Relaxed structures from a DFT study of gaseous SiH2(OH); name: dihydrido(hydroxo)silicon

They can include metastable forms and fragments. An ion may have rearranged or come apart. Learned potentials proposed many of the starting structures.

The neutral form of SiH2(OH) (3 H, 1 O and 1 Si atoms, doublet), relaxed in ωB97X-D3(BJ):
5
pbc="F F F"
Si -0.366 -0.095 0.497
H 0.41 0.377 1.673
H -1.249 0.995 -0.018
O 0.76 -0.531 -0.636
H 0.445 -0.747 -1.516

The cation of SiH2(OH) (3 H, 1 O and 1 Si atoms, charge +1, singlet), relaxed in ωB97X-D3(BJ):
5
pbc="F F F"
Si -0.146 0.182 0.441
H 0.443 0.005 1.767
H -1.345 0.977 0.156
O 0.617 -0.563 -0.708
H 0.431 -0.601 -1.656

The anion of SiH2(OH) (3 H, 1 O and 1 Si atoms, charge -1, singlet), relaxed in ωB97X-D3(BJ):
5
pbc="F F F"
Si 0.283 0.824 0.218
H 0.101 -0.017 1.518
H -1.253 0.861 -0.039
O 0.731 -0.461 -0.895
H 0.138 -1.208 -0.801
